Relaxed surfaces of RbCsNi12In14 (P-3m1)

Miller indices refer to the conventional cell with roughly a = 5.2 Å, c = 47.8 Å. A slab's termination, or an adsorbate's site, needn't be the most stable one. Unless it was free, the lattice is the bulk crystal's, which may come from another functional.

A (10-10) slab (6 Cs, 84 In, 72 Ni and 6 Rb atoms), relaxed in r2SCAN+rVV10 with the first 112 atoms held:
168
Lattice="5.2039 0 0 0 47.806 0 0 0 32.9046" pbc="T T F"
In 2.602 3.128 12.697
In 2.602 7.449 12.697
In 2.602 11.761 12.697
In 2.602 16.069 12.697
In 2.602 20.397 12.697
Cs 2.602 25.105 12.697
In 2.602 29.544 12.697
Ni 0 29.597 12.695
Ni 0 33.896 12.697
In 2.602 33.896 12.697
Ni 0 38.196 12.696
In 2.602 38.196 12.697
Ni 0 42.495 12.698
In 2.602 42.538 12.697
Rb 2.602 46.778 12.697
Ni 1.3 5.311 13.449
Ni 3.904 5.311 13.449
Ni 1.302 9.61 13.447
Ni 3.902 9.61 13.447
Ni 1.3 13.91 13.448
Ni 3.903 13.91 13.448
Ni 1.302 18.209 13.447
Ni 3.902 18.209 13.447
In 0 3.12 14.199
In 0 7.451 14.199
In 0 11.759 14.199
In 0 16.071 14.199
In 0 20.39 14.199
In 0 27.416 14.199
In 0 31.735 14.199
In 0 36.047 14.199
In 0 40.355 14.199
In 0 44.686 14.199
Ni 1.3 33.896 14.95
Ni 3.903 33.896 14.95
Ni 1.3 42.495 14.949
Ni 3.904 42.495 14.949
Ni 1.302 29.597 14.951
Ni 3.902 29.597 14.951
Ni 1.302 38.196 14.95
Ni 3.902 38.196 14.95
Rb 2.602 1.028 15.701
Ni 0 5.311 15.7
In 2.602 5.268 15.701
Ni 0 9.61 15.702
In 2.602 9.61 15.701
Ni 0 13.91 15.701
In 2.602 13.91 15.701
Ni 0 18.209 15.703
In 2.602 18.262 15.701
Cs 2.602 22.701 15.701
In 2.602 27.409 15.701
In 2.602 31.737 15.701
In 2.602 36.045 15.701
In 2.602 40.357 15.701
In 2.602 44.678 15.701
In 0 3.128 17.203
In 0 7.449 17.203
In 0 11.761 17.203
In 0 16.069 17.203
In 0 20.397 17.203
Cs 0 25.105 17.203
In 0 29.544 17.203
Ni 2.602 29.597 17.202
In 0 33.896 17.203
Ni 2.602 33.896 17.204
In 0 38.196 17.203
Ni 2.602 38.196 17.203
In 0 42.538 17.203
Ni 2.602 42.495 17.205
Rb 0 46.778 17.203
Ni 1.302 5.311 17.955
Ni 3.902 5.311 17.955
Ni 1.3 9.61 17.954
Ni 3.904 9.61 17.954
Ni 1.301 13.91 17.955
Ni 3.902 13.91 17.955
Ni 1.3 18.209 17.954
Ni 3.904 18.209 17.954
In 2.602 3.12 18.706
In 2.602 7.451 18.706
In 2.602 11.759 18.706
In 2.602 16.071 18.706
In 2.602 20.39 18.706
In 2.602 27.416 18.706
In 2.602 31.735 18.706
In 2.602 36.047 18.706
In 2.602 40.355 18.706
In 2.602 44.686 18.706
Ni 1.3 29.597 19.457
Ni 3.904 29.597 19.457
Ni 1.301 33.896 19.456
Ni 3.902 33.896 19.456
Ni 1.3 38.196 19.457
Ni 3.904 38.196 19.457
Ni 1.302 42.495 19.456
Ni 3.902 42.495 19.456
Rb 0 1.028 20.208
In 0 5.268 20.208
Ni 2.602 5.311 20.206
In 0 9.61 20.208
Ni 2.602 9.61 20.209
In 0 13.91 20.208
Ni 2.602 13.91 20.207
Ni 2.602 18.209 20.209
In 0 18.262 20.208
Cs 0 22.701 20.208
In 0 27.409 20.208
In 0 31.737 20.208
In 0 36.045 20.208
In 0 40.357 20.208
In 0 44.678 20.208
In 0 33.888 8.197
In 0 42.431 8.196
Ni 2.602 33.898 8.425
Ni 2.602 42.434 8.418
In 2.602 31.639 9.605
In 2.602 36.163 9.583
In 2.602 40.19 9.605
In 2.602 27.607 9.788
In 2.602 44.625 9.772
Cs 0 21.637 10.142
Ni 1.324 33.906 10.443
Ni 3.88 33.906 10.443
Rb 0 5.709 10.456
Ni 1.287 29.649 10.543
Ni 3.917 29.649 10.543
Ni 1.315 38.173 10.532
Ni 3.889 38.173 10.532
Ni 1.303 42.421 10.451
Ni 3.901 42.421 10.451
In 0 27.398 11.082
In 0 44.652 11.13
In 0 9.602 11.182
In 0 18.079 11.189
In 0 31.784 11.16
In 0 36.029 11.152
In 0 40.323 11.172
Ni 2.602 9.58 11.385
Ni 2.602 18.248 11.366
Ni 0 29.558 21.539
Ni 0 38.226 21.52
In 2.602 7.483 21.733
In 2.602 16.022 21.745
In 2.602 29.727 21.715
In 2.602 38.204 21.723
In 2.602 3.154 21.774
In 2.602 11.777 21.753
In 2.602 20.408 21.822
Ni 1.287 9.633 22.372
Ni 3.917 9.633 22.372
Ni 1.315 18.157 22.361
Ni 3.889 18.157 22.361
Rb 2.602 42.097 22.449
Ni 1.299 5.385 22.453
Ni 3.905 5.385 22.453
Ni 1.278 13.9 22.462
Ni 3.926 13.9 22.462
Cs 2.602 26.169 22.762
In 0 3.181 23.132
In 0 20.199 23.117
In 0 7.616 23.3
In 0 11.643 23.322
In 0 16.167 23.299
Ni 0 5.372 24.486
Ni 0 13.908 24.48
In 2.602 5.375 24.708
In 2.602 13.918 24.708

A (01-13) slab (6 Cs, 84 In, 72 Ni and 6 Rb atoms), relaxed in r2SCAN+rVV10 with the first 94 atoms held:
168
Lattice="5.2039 0 0 -2.6019 49.681 0 0 0 32.0505" pbc="T T F"
In 2.602 7.931 12.539
Ni 0 7.972 12.527
In 2.602 19.144 12.491
Ni 2.602 46.615 12.529
In 0 46.655 12.516
In 0 35.443 12.565
Ni -1.3 37.727 12.699
Ni 1.3 37.727 12.699
In 2.602 39.999 12.837
Cs 2.602 28.654 12.923
In 0 21.661 13.34
In 0 10.438 13.392
Ni 2.602 21.61 13.356
In 2.602 49.132 13.377
Ni 1.3 12.722 13.526
Ni 3.904 12.722 13.526
Rb 2.602 3.851 13.694
In 2.602 14.995 13.664
In 0 31.287 13.74
In 0 42.478 13.697
Ni 2.602 42.477 13.697
Ni -1.302 33.591 13.87
Ni 1.302 33.591 13.87
In 2.602 35.854 14.01
In 2.602 24.124 14.205
In 0 17.474 14.524
Ni 2.602 17.473 14.524
In 0 6.281 14.567
In 2.602 44.964 14.556
Ni 1.302 8.585 14.697
Ni 3.902 8.585 14.697
Ni -1.302 47.228 14.695
Ni 1.302 47.228 14.695
In 2.602 10.85 14.836
In 0 49.532 14.825
In 0 38.34 14.868
Ni 2.602 38.34 14.868
In 2.602 31.689 15.187
In 2.602 19.959 15.382
Ni 1.302 22.223 15.522
Ni 3.902 22.223 15.522
Rb 0 2.281 15.698
In 0 13.335 15.695
Ni 2.602 13.336 15.695
In 0 24.527 15.652
In 2.602 40.818 15.728
Ni -1.3 43.091 15.866
Ni 1.3 43.091 15.866
In 2.602 6.681 16.015
Ni 2.602 34.203 16.036
In 0 45.375 16
In 0 34.152 16.052
Cs 2.602 27.159 16.469
In 2.602 15.814 16.555
Ni 1.3 18.086 16.693
Ni 3.903 18.086 16.693
In 0 20.37 16.827
In 0 9.158 16.876
Ni 2.602 9.198 16.863
In 2.602 36.67 16.901
Ni 0 47.842 16.865
In 2.602 47.882 16.853
Ni -1.301 38.953 17.036
Ni 1.301 38.953 17.036
In 0 41.226 17.174
Cs 0 29.881 17.26
In 2.602 0.677 17.713
In 2.602 11.665 17.728
Ni 0 22.836 17.693
In 2.602 22.888 17.677
Ni 1.302 13.949 17.862
Ni 3.902 13.949 17.862
Rb 0 5.077 18.03
In 0 16.221 18.001
Ni 0 43.704 18.033
In 2.602 43.704 18.034
In 2.602 32.513 18.077
Ni -1.3 34.817 18.206
Ni 1.3 34.817 18.206
In 0 37.08 18.346
In 0 25.35 18.541
In 2.602 7.507 18.904
Ni 0 18.699 18.861
In 2.602 18.7 18.861
In 0 46.19 18.892
Ni 1.3 9.812 19.034
Ni 3.904 9.812 19.034
Ni -1.3 48.454 19.032
Ni 1.3 48.454 19.032
In 0 1.078 19.161
In 0 12.076 19.173
Ni 0 39.567 19.205
In 2.602 39.566 19.204
In 0 32.916 19.524
Rb 0 3.429 7.938
In 0 7.018 8.152
Ni 2.602 6.893 8.352
In 2.602 9.38 8.822
In 0 47.724 9.183
Ni 1.311 11.556 9.347
Ni 3.893 11.556 9.347
In 0 13.845 9.252
In 0 22.589 9.874
In 2.602 5.045 10.101
In 2.602 16.147 10.164
Ni 0 16.154 10.318
In 0 43.715 10.296
Ni 1.319 7.427 10.362
Ni 3.885 7.427 10.362
In 2.602 48.28 10.405
In 0 9.642 10.491
Ni -1.304 45.956 10.466
Ni 1.304 45.956 10.466
In 0 18.706 10.924
Rb 2.602 1.236 11.111
In 2.602 23.188 11.16
Ni 0 12.136 11.347
Ni 1.279 20.927 11.287
Ni 3.925 20.927 11.287
In 2.602 12.183 11.411
In 0 39.585 11.437
In 0 5.461 11.585
Ni -1.264 41.852 11.607
Ni 1.264 41.852 11.607
In 2.602 44.073 11.617
Cs 0 25.801 11.723
In 2.602 32.846 11.73
Ni 0 32.975 11.89
In 0 14.573 12.286
Ni 1.303 16.869 12.343
Ni 3.901 16.869 12.343
In 0 21.19 19.722
Ni 1.316 23.424 19.842
Ni 3.888 23.424 19.842
Ni 0 14.63 19.924
In 2.602 14.637 20.056
In 2.602 25.792 20.095
In 0 42.044 20.078
In 0 7.999 20.234
Ni -1.314 44.314 20.195
Ni 1.314 44.314 20.195
In 2.602 35.357 20.317
Ni 0 35.438 20.372
In 2.602 46.661 20.46
Ni 1.277 19.269 20.903
Ni 3.926 19.269 20.903
In 0 16.959 20.98
Ni 2.602 49.107 21.056
Rb 2.602 2.919 21.18
In 0 48.96 21.248
In 0 37.929 21.259
In 2.602 21.422 21.417
Ni -1.318 40.167 21.367
Ni 1.318 40.167 21.367
Cs 2.602 30.814 21.575
In 2.602 42.483 21.649
Ni 2.602 23.91 21.853
In 0 23.604 22.082
Ni 2.602 44.906 22.226
Ni -1.296 36.008 22.396
Ni 1.296 36.008 22.396
In 0 44.967 22.37
In 0 33.671 22.456
Cs 0 27.089 22.603
In 2.602 38.179 22.782
Ni 2.602 40.635 23.363
In 2.602 34.18 23.596
In 0 40.735 23.553

A (01-13) slab (6 Cs, 84 In, 72 Ni and 6 Rb atoms), relaxed in r2SCAN+rVV10 with the first 66 atoms held:
168
Lattice="5.2039 0 0 -2.6019 49.681 0 0 0 29.392" pbc="T T F"
Ni 1.301 16.86 12.356
Ni 3.902 16.86 12.356
In 2.602 7.931 12.539
Ni 0 7.972 12.527
In 2.602 19.144 12.491
Ni 2.602 46.615 12.529
In 0 46.655 12.516
In 0 35.443 12.565
Ni -1.3 37.727 12.699
Ni 1.3 37.727 12.699
In 2.602 39.999 12.837
Cs 2.602 28.654 12.923
In 0 21.661 13.34
In 0 10.438 13.392
Ni 2.602 21.61 13.356
In 2.602 49.132 13.377
Ni 1.3 12.722 13.526
Ni 3.904 12.722 13.526
Rb 2.602 3.851 13.694
In 2.602 14.995 13.664
In 0 31.287 13.74
In 0 42.478 13.697
Ni 2.602 42.477 13.697
Ni -1.302 33.591 13.87
Ni 1.302 33.591 13.87
In 2.602 35.854 14.01
In 2.602 24.124 14.205
In 0 17.474 14.524
Ni 2.602 17.473 14.524
In 0 6.281 14.567
In 2.602 44.964 14.556
Ni 1.302 8.585 14.697
Ni 3.902 8.585 14.697
Ni -1.302 47.228 14.695
Ni 1.302 47.228 14.695
In 2.602 10.85 14.836
In 0 49.532 14.825
In 0 38.34 14.868
Ni 2.602 38.34 14.868
In 2.602 31.689 15.187
In 2.602 19.959 15.382
Ni 1.302 22.223 15.522
Ni 3.902 22.223 15.522
Rb 0 2.281 15.698
In 0 13.335 15.695
Ni 2.602 13.336 15.695
In 0 24.527 15.652
In 2.602 40.818 15.728
Ni -1.3 43.091 15.866
Ni 1.3 43.091 15.866
In 2.602 6.681 16.015
Ni 2.602 34.203 16.036
In 0 45.375 16
In 0 34.152 16.052
Cs 2.602 27.159 16.469
In 2.602 15.814 16.555
Ni 1.3 18.086 16.693
Ni 3.903 18.086 16.693
In 0 20.37 16.827
In 0 9.158 16.876
Ni 2.602 9.198 16.863
In 2.602 36.67 16.901
Ni 0 47.842 16.865
In 2.602 47.882 16.853
Ni -1.301 38.953 17.036
Ni 1.301 38.953 17.036
Cs 0 31.981 6.572
Rb 0 3.388 7.947
In 0 6.983 8.158
In 2.602 34.417 8.275
Ni 2.602 6.872 8.351
In 0 38.902 8.407
Ni -1.292 36.622 8.504
Ni 1.292 36.622 8.504
In 2.602 9.361 8.827
In 2.602 20.414 9.048
In 0 13.816 9.245
Ni 0 20.529 9.226
In 0 47.722 9.178
Ni 1.313 11.536 9.348
Ni 3.891 11.536 9.348
In 2.602 41.163 9.33
In 2.602 30.239 9.374
Cs 0 26.727 9.55
Ni 0 41.184 9.497
Ni -1.35 32.499 9.585
Ni 1.35 32.499 9.585
In 0 34.68 9.624
In 2.602 5.026 10.098
In 0 22.962 10.06
In 0 43.742 10.1
In 2.602 16.146 10.16
Ni 0 16.114 10.298
Ni 1.322 7.416 10.362
Ni 3.882 7.416 10.362
In 2.602 48.278 10.391
In 0 9.629 10.491
Ni 0 37.156 10.516
Ni -1.303 45.955 10.464
Ni 1.303 45.955 10.464
In 2.602 37.235 10.566
In 0 30.511 10.705
In 0 18.631 10.868
Rb 2.602 1.223 11.114
Ni 1.311 20.999 11.226
Ni 3.893 20.999 11.226
Ni 0 12.124 11.347
In 2.602 23.411 11.323
In 2.602 12.178 11.41
In 0 39.577 11.459
Ni -1.292 41.863 11.515
Ni 1.292 41.863 11.515
In 0 5.458 11.583
In 2.602 44.094 11.645
Ni 0 33.008 11.669
In 2.602 32.978 11.756
In 0 14.565 12.279
In 0 41.248 17.113
In 2.602 22.835 17.636
In 2.602 11.719 17.747
Ni 0 22.805 17.723
In 2.602 0.674 17.809
Ni 1.292 13.95 17.877
Ni 3.911 13.95 17.877
In 0 16.236 17.933
In 2.602 43.635 17.982
Ni 0 43.689 18.045
In 2.602 32.402 18.069
Ni -1.311 34.814 18.166
Ni 1.311 34.814 18.166
Rb 0 4.909 18.278
In 0 37.182 18.524
In 0 25.303 18.687
In 2.602 18.578 18.826
Ni 1.303 9.859 18.928
Ni 3.901 9.859 18.928
Ni 0 18.657 18.876
In 0 46.184 18.901
In 2.602 7.535 19.001
Ni -1.322 48.397 19.03
Ni 1.322 48.397 19.03
Ni 0 39.699 19.094
In 2.602 39.667 19.232
In 0 1.107 19.294
In 0 12.071 19.292
In 0 32.851 19.332
In 0 21.133 19.768
Ni 1.35 23.314 19.807
Ni 3.854 23.314 19.807
Cs 0 29.086 19.842
Ni 0 14.63 19.895
In 2.602 25.574 20.018
Ni -1.313 44.277 20.044
Ni 1.313 44.277 20.044
In 2.602 14.65 20.062
In 0 41.997 20.147
In 0 8.091 20.214
Ni 0 35.284 20.166
In 2.602 35.399 20.344
In 2.602 46.452 20.565
Ni 1.292 19.192 20.887
Ni 3.912 19.192 20.887
In 0 16.912 20.984
Ni 2.602 48.941 21.041
In 2.602 21.396 21.117
In 0 48.831 21.234
Rb 2.602 2.744 21.445
Cs 0 23.832 22.82

A (10-13) slab (6 Cs, 84 In, 72 Ni and 6 Rb atoms), relaxed in r2SCAN+rVV10 with the first 64 atoms held:
168
Lattice="5.2039 0 0 2.6019 49.681 0 0 0 29.4636" pbc="T T F"
In 5.204 18.809 12.332
Ni 1.3 16.5 12.459
Ni 3.904 16.5 12.459
In 5.204 30.537 12.527
In 2.602 14.238 12.6
Ni 3.902 28.276 12.668
Ni 6.506 28.276 12.668
In 2.602 25.966 12.795
In 2.602 37.163 12.839
Ni 5.204 37.163 12.839
In 2.602 5.124 13.145
In 5.204 43.809 13.158
Ni 1.3 2.862 13.287
Ni 3.904 2.862 13.287
In 5.204 0.549 13.413
Ni 2.602 11.75 13.457
In 5.204 11.75 13.458
Cs 5.204 23.34 13.613
In 5.204 34.686 13.7
In 2.602 18.394 13.776
Ni 3.903 32.412 13.837
Ni 6.504 32.412 13.837
In 2.602 30.131 13.973
In 2.602 41.341 14.021
Ni 5.204 41.3 14.011
In 2.602 9.273 14.319
Rb 5.204 47.808 14.289
Ni 1.302 6.999 14.456
Ni 3.902 6.999 14.456
In 5.204 4.717 14.591
Ni 2.602 15.886 14.629
In 5.204 15.938 14.642
In 5.204 27.611 14.821
Ni 2.602 27.663 14.834
In 5.204 38.831 14.872
Ni 3.902 36.55 15.008
Ni 6.506 36.55 15.008
In 2.602 34.276 15.145
Rb 2.602 45.421 15.175
In 2.602 2.208 15.443
Ni 5.204 2.249 15.453
In 2.602 13.418 15.491
Ni 1.3 11.136 15.626
Ni 3.903 11.136 15.626
In 2.602 25.154 15.688
In 5.204 8.863 15.764
Cs 5.204 20.209 15.85
Ni 2.602 31.799 16.006
In 5.204 31.799 16.006
In 5.204 43 16.051
Ni 3.904 40.687 16.177
Ni 6.504 40.687 16.177
In 2.602 38.425 16.319
In 2.602 49.421 16.306
In 2.602 6.385 16.624
Ni 5.204 6.386 16.625
In 2.602 17.583 16.669
Ni 1.302 15.273 16.795
Ni 3.902 15.273 16.795
In 5.204 13.011 16.937
In 2.602 29.311 16.863
Ni 3.904 27.049 17.005
Ni 6.504 27.049 17.005
In 5.204 24.74 17.132
Rb 5.204 2.925 6.349
In 5.204 27.554 8.164
In 2.602 31.882 8.158
Cs 2.602 24.925 8.526
Ni 3.805 29.633 8.501
Ni 6.603 29.633 8.501
In 5.204 38.337 8.491
Ni 2.602 38.26 8.662
In 2.601 44.704 8.716
In 5.204 6.37 8.812
In 2.602 1.92 8.999
In 5.204 19.131 9.029
Ni 1.244 4.13 9.119
Ni 3.96 4.13 9.119
In 2.602 12.927 9.124
In 2.602 35.822 9.182
Ni 5.204 12.838 9.291
In 5.204 31.439 9.599
Ni 3.853 33.63 9.615
Ni 6.555 33.63 9.615
In 5.204 42.596 9.694
In 5.204 10.394 9.823
Ni 2.602 42.572 9.878
Rb 5.203 47.331 10.024
In 2.602 5.991 10.216
Ni 1.248 8.183 10.22
Ni 3.956 8.183 10.22
In 2.602 17.104 10.243
Ni 5.204 17.138 10.424
In 2.602 40.11 10.359
In 2.602 28.784 10.549
Ni 5.204 28.926 10.456
Ni 3.884 37.76 10.668
Ni 6.524 37.76 10.668
In 5.204 35.525 10.781
Cs 2.602 21.256 10.868
In 5.204 14.695 10.987
In 5.204 3.298 11.147
Ni 2.602 3.488 11.112
In 5.204 26.409 11.244
Ni 1.285 12.345 11.297
Ni 3.919 12.345 11.297
In 2.602 10.097 11.388
In 2.602 33.009 11.736
Ni 5.204 33.044 11.651
In 2.602 44.312 11.795
In 2.602 0.975 11.911
Ni 3.892 41.892 11.868
Ni 6.516 41.892 11.868
In 5.204 39.642 11.952
Ni 2.602 7.624 12.268
In 5.204 7.597 12.353
In 5.204 35.952 17.11
Ni 2.602 35.924 17.196
In 5.204 3.907 17.512
Ni 1.312 1.657 17.595
Ni 3.892 1.657 17.595
In 2.602 42.574 17.552
In 2.602 10.54 17.727
In 5.204 48.918 17.668
Ni 5.204 10.505 17.812
In 2.602 33.452 18.076
In 5.204 17.14 18.22
Ni 3.919 31.204 18.166
Ni 6.489 31.204 18.166
In 5.204 40.251 18.317
Ni 2.602 40.061 18.352
In 5.204 28.853 18.477
Cs 2.602 22.293 18.596
In 5.204 8.024 18.683
Ni 1.32 5.789 18.796
Ni 3.884 5.789 18.796
In 2.602 14.765 18.914
Ni 5.204 14.623 19.008
Ni 5.204 26.411 19.04
In 2.602 3.438 19.104
In 2.602 26.445 19.221
Ni 3.956 35.366 19.243
Ni 6.452 35.366 19.243
In 2.602 37.558 19.247
Rb 2.603 45.899 19.439
Ni 2.602 0.977 19.585
In 5.204 33.155 19.64
In 5.204 0.953 19.77
Ni 1.351 9.919 19.849
Ni 3.853 9.919 19.849
In 5.204 12.11 19.864
Ni 5.204 30.711 20.173
In 2.602 7.727 20.281
In 2.602 30.622 20.34
Ni 3.96 39.419 20.345
Ni 6.448 39.419 20.345
In 5.204 24.418 20.435
In 2.602 41.629 20.464
In 5.204 37.179 20.652
In 5.205 48.526 20.748
Ni 2.602 5.289 20.801
Cs 2.602 18.623 20.937
In 5.204 5.211 20.973
Ni 1.399 13.916 20.962
Ni 3.805 13.916 20.962
In 2.602 11.666 21.305
In 5.204 15.995 21.299
Rb 5.204 40.624 23.115

A (10-14) slab (6 Cs, 84 In, 72 Ni and 6 Rb atoms), relaxed in r2SCAN+rVV10:
168
Lattice="5.2039 0 0 0 51.0918 0 0 0 29.0073" pbc="T T F"
In 2.602 35.663 7.915
Rb 0 49.172 7.941
In 2.602 28.767 8.142
Ni 0 35.553 8.084
Cs 0 26.064 8.283
In 0 33.048 8.282
In 2.602 19.854 8.629
Ni 1.207 30.827 8.667
Ni 3.997 30.827 8.667
In 0 7.123 8.785
In 0 42.166 8.97
In 2.602 11.598 9.142
In 2.602 46.502 9.059
Ni 1.338 9.333 9.22
Ni 3.866 9.333 9.22
In 2.602 4.765 9.365
Ni 1.303 44.342 9.408
Ni 3.9 44.342 9.408
Ni 0 4.74 9.535
In 2.602 39.855 9.57
In 0 2.154 9.789
Ni 0 39.811 9.758
In 2.602 32.559 9.914
In 0 37.255 9.941
In 0 17.989 10.007
Ni 1.273 34.816 9.996
Ni 3.931 34.816 9.996
Ni 2.602 18.045 10.244
In 0 11.113 10.497
In 2.602 15.541 10.486
Cs 0 21.89 10.478
Ni 2.602 29.944 10.521
In 0 29.773 10.619
In 0 46.261 10.605
Ni 1.371 13.273 10.745
Ni 3.833 13.273 10.745
In 2.602 27.33 11.039
Ni 0 8.539 11.116
In 2.602 1.47 11.159
In 2.602 8.465 11.23
Ni 0 43.641 11.347
Ni 1.315 3.767 11.446
Ni 3.889 3.767 11.446
In 2.602 36.533 11.462
In 2.602 43.616 11.453
Ni 1.314 38.822 11.637
Ni 3.89 38.822 11.637
In 0 6.018 11.741
Rb 0 50.049 11.737
In 0 41.113 11.952
In 0 15.046 12.06
In 0 33.918 12.068
Ni 2.602 33.954 12.069
Ni 1.306 17.274 12.179
Ni 3.898 17.274 12.179
In 2.602 19.659 12.234
In 0 26.744 12.515
Ni 1.334 29.036 12.649
Ni 3.87 29.036 12.649
Ni 0 12.498 12.721
In 2.602 31.356 12.716
In 2.602 12.456 12.816
Rb 2.602 47.574 12.773
In 2.602 5.423 13.058
Cs 2.602 23.905 13.095
In 2.602 40.526 13.242
Ni 1.286 7.679 13.275
Ni 3.917 7.679 13.275
In 0 9.946 13.339
In 0 2.79 13.455
Ni 2.602 2.85 13.466
Ni 1.284 42.786 13.48
Ni 3.92 42.786 13.48
In 0 19.11 13.605
In 0 45.125 13.56
In 0 37.903 13.662
Ni 2.602 37.937 13.68
In 2.602 0.243 14.016
In 0 30.764 14.095
Ni 1.283 33.079 14.161
Ni 3.921 33.079 14.161
In 2.602 35.357 14.247
Ni 0 16.514 14.258
In 2.602 16.561 14.285
Ni 0 28.217 14.75
In 2.602 28.171 14.722
In 2.602 9.375 14.76
Ni 1.283 11.652 14.847
Ni 3.921 11.652 14.847
In 0 13.967 14.913
In 2.602 44.488 14.991
In 0 6.828 15.346
Ni 2.602 6.794 15.327
In 0 25.622 15.403
In 0 50.698 15.448
Ni 1.284 1.946 15.528
Ni 3.92 1.946 15.528
Ni 2.602 41.881 15.541
In 0 41.941 15.552
In 0 34.785 15.668
Ni 1.286 37.053 15.733
Ni 3.917 37.053 15.733
In 2.602 4.205 15.765
Cs 2.602 20.826 15.913
In 2.602 39.309 15.95
In 2.602 32.275 16.192
Rb 2.602 48.249 16.235
In 2.602 13.376 16.291
Ni 0 32.234 16.286
Ni 1.334 15.695 16.359
Ni 3.87 15.695 16.359
In 0 17.987 16.492
In 2.602 25.072 16.774
Ni 1.306 27.458 16.829
Ni 3.898 27.458 16.829
In 0 10.813 16.939
Ni 2.602 10.778 16.938
In 0 29.686 16.948
In 0 3.619 17.055
In 0 38.714 17.266
Rb 0 45.774 17.27
Ni 1.314 5.91 17.371
Ni 3.89 5.91 17.371
In 2.602 8.198 17.546
In 2.602 1.116 17.554
Ni 1.315 40.964 17.561
Ni 3.889 40.964 17.561
Ni 0 1.091 17.66
In 2.602 36.266 17.777
In 2.602 43.261 17.848
Ni 0 36.193 17.891
In 2.602 17.401 17.968
Ni 1.371 31.459 18.263
Ni 3.833 31.459 18.263
In 0 14.958 18.388
In 0 49.563 18.402
Ni 2.602 14.787 18.486
Cs 0 22.841 18.529
In 2.602 29.191 18.521
In 0 33.618 18.511
Ni 2.602 26.686 18.763
Ni 1.273 9.915 19.011
Ni 3.931 9.915 19.011
In 0 26.742 19
In 0 7.476 19.067
In 2.602 12.172 19.093
Ni 0 4.92 19.249
In 0 42.577 19.218
In 2.602 4.877 19.437
Ni 0 39.991 19.473
Ni 1.303 0.39 19.599
Ni 3.9 0.39 19.599
In 2.602 39.966 19.643
Ni 1.338 35.398 19.787
Ni 3.866 35.398 19.787
In 2.602 33.134 19.866
In 2.602 49.321 19.948
In 0 2.565 20.038
In 0 37.609 20.222
Ni 1.207 13.905 20.34
Ni 3.997 13.905 20.34
In 2.602 24.878 20.378
In 0 11.683 20.726
Cs 0 18.667 20.724
Ni 0 9.178 20.923
In 2.602 15.964 20.865
In 2.602 9.069 21.093
Rb 0 46.651 21.067
